Relaxed structures: Zn0.1875Cd0.8125Se/Cd0.6875Mg0.3125S0.9375Te0.0625 on InP(001)

Each layer is strained to the substrate's lattice, and an alloy is one quasirandom cell.

Bulk Cd0.6875Mg0.3125S0.9375Te0.0625, strained in its (001) plane (11 Cd, 5 Mg, 15 S and 1 Te atoms), relaxed in r2SCAN+rVV10:
32
Lattice="8.3226 0 0 0 8.3226 0 0 0 11.5246" pbc="T T T"
Cd 0.124 8.305 0.543
Mg 3.988 8.32 0.513
Cd 4.165 4.179 0.659
Cd 8.321 4.173 0.669
S 2.134 0.002 2.091
S 2.08 4.163 2.138
S 6.245 4.162 2.146
Te 6.187 8.32 2.109
Cd 2.075 2.071 3.599
Cd 2.076 6.255 3.597
Cd 6.26 2.204 3.755
Cd 6.262 6.116 3.75
S 4.126 2.094 5.125
S 4.13 6.222 5.109
S 0.046 2.048 5.165
S 0.042 6.283 5.151
Mg 8.308 8.321 6.533
Cd 0.007 4.171 6.571
Cd 4.16 4.164 6.578
Cd 4.176 8.313 6.558
S 2.018 8.255 7.927
S 6.303 0 7.982
S 2.086 4.217 8.002
S 6.241 4.164 8.039
Cd 2.087 2.066 9.316
Mg 6.24 2.074 9.337
Mg 2.081 6.242 9.335
Mg 6.235 6.252 9.346
S 0.013 6.204 10.643
S 4.202 2.057 10.731
S 8.281 2.112 10.696
S 4.139 6.276 10.682

A superlattice of the two layers (38 Cd, 6 Mg, 22 S, 24 Se, 2 Te and 4 Zn atoms), relaxed in r2SCAN:
96
Lattice="8.3226 0 0 0 8.3226 0 0 0 35.9604" pbc="T T T"
Zn 0.03 0.007 0.727
Cd 4.167 0.006 0.818
Cd 0.066 4.159 0.759
Cd 4.116 4.157 0.873
Se 6.4 0.005 2.221
Se 1.953 0.006 2.255
Se 6.291 4.163 2.333
Se 2.046 4.162 2.447
Cd 1.997 2.019 3.945
Cd 6.34 2.05 3.884
Cd 1.996 6.31 3.938
Cd 6.34 6.279 3.881
Se 4.184 2.071 5.381
Se 4.183 6.258 5.378
Se 8.31 2.08 5.642
Se 8.311 6.251 5.639
Cd 4.162 0.002 6.978
Zn 8.313 0.003 6.972
Cd 4.162 4.165 6.965
Zn 8.319 4.166 6.977
Se 1.961 0.003 8.409
Se 6.355 0.002 8.413
Se 1.962 4.164 8.432
Se 6.359 4.164 8.435
Cd 1.989 2.069 10.029
Cd 6.32 2.067 10.023
Cd 1.99 6.258 10.029
Cd 6.32 6.26 10.022
Se 4.159 2.071 11.507
Se 4.159 6.254 11.506
Se 8.31 1.968 11.738
Se 8.31 6.358 11.737
Cd 4.153 0 13.128
Cd 4.194 4.163 13.08
Zn 8.303 0.001 13.204
Cd 8.278 4.163 13.184
Se 1.979 8.32 14.625
Se 6.316 8.321 14.645
Se 2.111 4.164 14.663
Se 6.197 4.162 14.771
Cd 2.083 2.087 16.233
Cd 2.083 6.236 16.241
Cd 6.228 2.037 16.319
Cd 6.228 6.285 16.323
Se 0.029 2.124 17.856
Se 4.118 2.056 17.896
Se 0.027 6.195 17.864
Se 4.119 6.265 17.903
Cd 0.145 0.001 19.379
Mg 3.923 0.002 19.36
Cd 0.001 4.155 19.535
Cd 4.156 4.157 19.511
Te 6.17 0.009 20.889
S 2.117 0.002 20.964
S 6.242 4.148 20.983
S 2.079 4.155 20.999
Cd 2.073 2.072 22.462
Cd 6.266 6.139 22.543
Cd 2.073 6.247 22.451
Cd 6.264 2.178 22.58
S 4.148 6.225 23.921
S 0.035 2.033 24.001
S 4.137 2.09 23.953
S 0.026 6.288 23.972
Cd 4.176 4.169 25.386
Cd 8.315 4.17 25.38
Cd 4.186 8.307 25.372
Mg 8.315 8.311 25.361
S 2.026 8.25 26.729
S 2.087 4.222 26.782
S 6.309 8.319 26.788
S 6.241 4.164 26.853
Cd 2.088 2.074 28.093
Mg 6.238 2.064 28.125
Mg 2.085 6.235 28.113
Mg 6.238 6.258 28.138
S 0.018 6.201 29.401
S 4.142 6.261 29.441
S 4.205 2.065 29.497
S 8.28 2.116 29.459
Cd 0.111 8.304 30.814
Mg 3.989 8.313 30.752
Cd 8.318 4.176 30.949
Cd 4.182 4.18 30.96
S 2.142 8.321 32.315
S 2.079 4.166 32.406
S 6.262 4.172 32.443
Te 6.169 8.307 32.359
Cd 2.09 2.049 33.825
Cd 2.089 6.276 33.833
Cd 6.271 2.18 34.009
Cd 6.269 6.138 34.041
S 4.125 2.108 35.349
S 0.069 1.974 35.392
S 4.118 6.217 35.364
S 0.074 6.352 35.406
